Relaxed surfaces of YMgCo2Ni2 (Imm2)

Miller indices refer to the conventional cell with roughly a = 4.9 Å, b = 4.9 Å, c = 7.0 Å. A slab's termination, or an adsorbate's site, needn't be the most stable one. Unless it was free, the lattice is the bulk crystal's, which may come from another functional.

A (011) slab (8 Co, 4 Mg, 8 Ni and 4 Y atoms, net moment 15.4 μB), relaxed in r2SCAN with the first 6 atoms held:
24
Lattice="4.9537 0 0 0.198 8.4626 0 0 0 23.4967" pbc="T T F"
Mg 4.876 2.74 11.229
Mg 2.498 6.972 11.229
Ni 2.451 4.161 11.748
Ni 5.027 8.393 11.748
Y 2.381 1.338 12.28
Y 4.957 5.569 12.28
Ni 2.437 1.358 7.902
Y 4.912 2.803 8.137
Y 2.497 6.948 8.176
Co 3.632 0.611 9.724
Co 2.429 2.786 9.707
Co 1.214 4.896 9.72
Ni 3.715 4.892 9.745
Co 4.995 6.949 9.73
Ni 1.131 0.616 9.762
Ni 1.203 3.467 13.801
Ni 3.75 7.665 13.806
Co 4.842 1.258 13.891
Co 3.626 3.481 13.852
Co 2.471 5.587 13.854
Co 1.295 7.664 13.887
Mg 2.403 1.376 15.316
Mg 4.922 5.553 15.269
Ni 4.891 2.758 15.615

A (011) slab with O added as an adsorbate (8 Co, 4 Mg, 8 Ni, 1 O and 4 Y atoms, net moment 16 μB), relaxed in r2SCAN with the first 15 atoms held:
25
Lattice="4.9537 0 0 0.198 8.4626 0 0 0 23.4967" pbc="T T F"
Ni 4.891 2.758 6.632
Mg 2.403 1.376 6.931
Mg 4.922 5.553 6.977
Co 4.842 1.258 8.355
Ni 1.203 3.467 8.445
Co 3.626 3.481 8.395
Co 2.471 5.587 8.393
Co 1.295 7.664 8.36
Ni 3.75 7.665 8.441
Y 2.381 1.338 9.966
Y 4.957 5.569 9.966
Ni 2.451 4.161 10.498
Ni 5.027 8.393 10.498
Mg 4.876 2.74 11.017
Mg 2.498 6.972 11.017
Ni 1.181 0.629 12.344
Co 3.671 0.625 12.438
Co 2.5 2.828 12.53
Co 4.9 6.96 12.503
Co 1.183 4.861 12.57
Ni 3.692 4.914 12.581
Ni 2.632 1.384 14.304
Y 2.036 7.262 14.28
Y 0.185 2.351 14.354
O 1.237 0.639 15.3

A (011) slab with O added as an adsorbate (8 Co, 4 Mg, 8 Ni, 1 O and 4 Y atoms, net moment 15.7 μB), relaxed in r2SCAN with the first 15 atoms held:
25
Lattice="4.9537 0 0 0.198 8.4626 0 0 0 23.4967" pbc="T T F"
Ni 4.891 2.758 6.632
Mg 2.403 1.376 6.931
Mg 4.922 5.553 6.977
Co 4.842 1.258 8.355
Ni 1.203 3.467 8.445
Co 3.626 3.481 8.395
Co 2.471 5.587 8.393
Co 1.295 7.664 8.36
Ni 3.75 7.665 8.441
Y 2.381 1.338 9.966
Y 4.957 5.569 9.966
Ni 2.451 4.161 10.498
Ni 5.027 8.393 10.498
Mg 4.876 2.74 11.017
Mg 2.498 6.972 11.017
Co 3.55 0.681 12.344
Ni 1.073 0.635 12.45
Co 2.367 2.825 12.543
Ni 3.766 4.882 12.503
Co 5.11 6.985 12.473
Co 1.258 4.913 12.607
Ni 2.215 1.419 14.327
Y 3.126 7.297 14.29
Y 4.683 2.29 14.38
O 3.563 0.639 15.355

A (011) slab with O added as an adsorbate (8 Co, 4 Mg, 8 Ni, 1 O and 4 Y atoms, net moment 16.4 μB), relaxed in r2SCAN with the first 15 atoms held:
25
Lattice="4.9537 0 0 0.198 8.4626 0 0 0 23.4967" pbc="T T F"
Ni 4.891 2.758 6.632
Mg 2.403 1.376 6.931
Mg 4.922 5.553 6.977
Co 4.842 1.258 8.355
Ni 1.203 3.467 8.445
Co 3.626 3.481 8.395
Co 2.471 5.587 8.393
Co 1.295 7.664 8.36
Ni 3.75 7.665 8.441
Y 2.381 1.338 9.966
Y 4.957 5.569 9.966
Ni 2.451 4.161 10.498
Ni 5.027 8.393 10.498
Mg 4.876 2.74 11.017
Mg 2.498 6.972 11.017
Ni 3.77 4.882 12.364
Ni 1.174 0.593 12.531
Co 2.518 2.743 12.498
Co 1.296 4.897 12.503
Co 4.994 6.928 12.468
Co 3.708 0.582 12.558
Y 2.371 6.692 14.204
Ni 2.51 1.34 14.338
Y 0.207 3.165 14.258
O 1.336 4.913 14.688
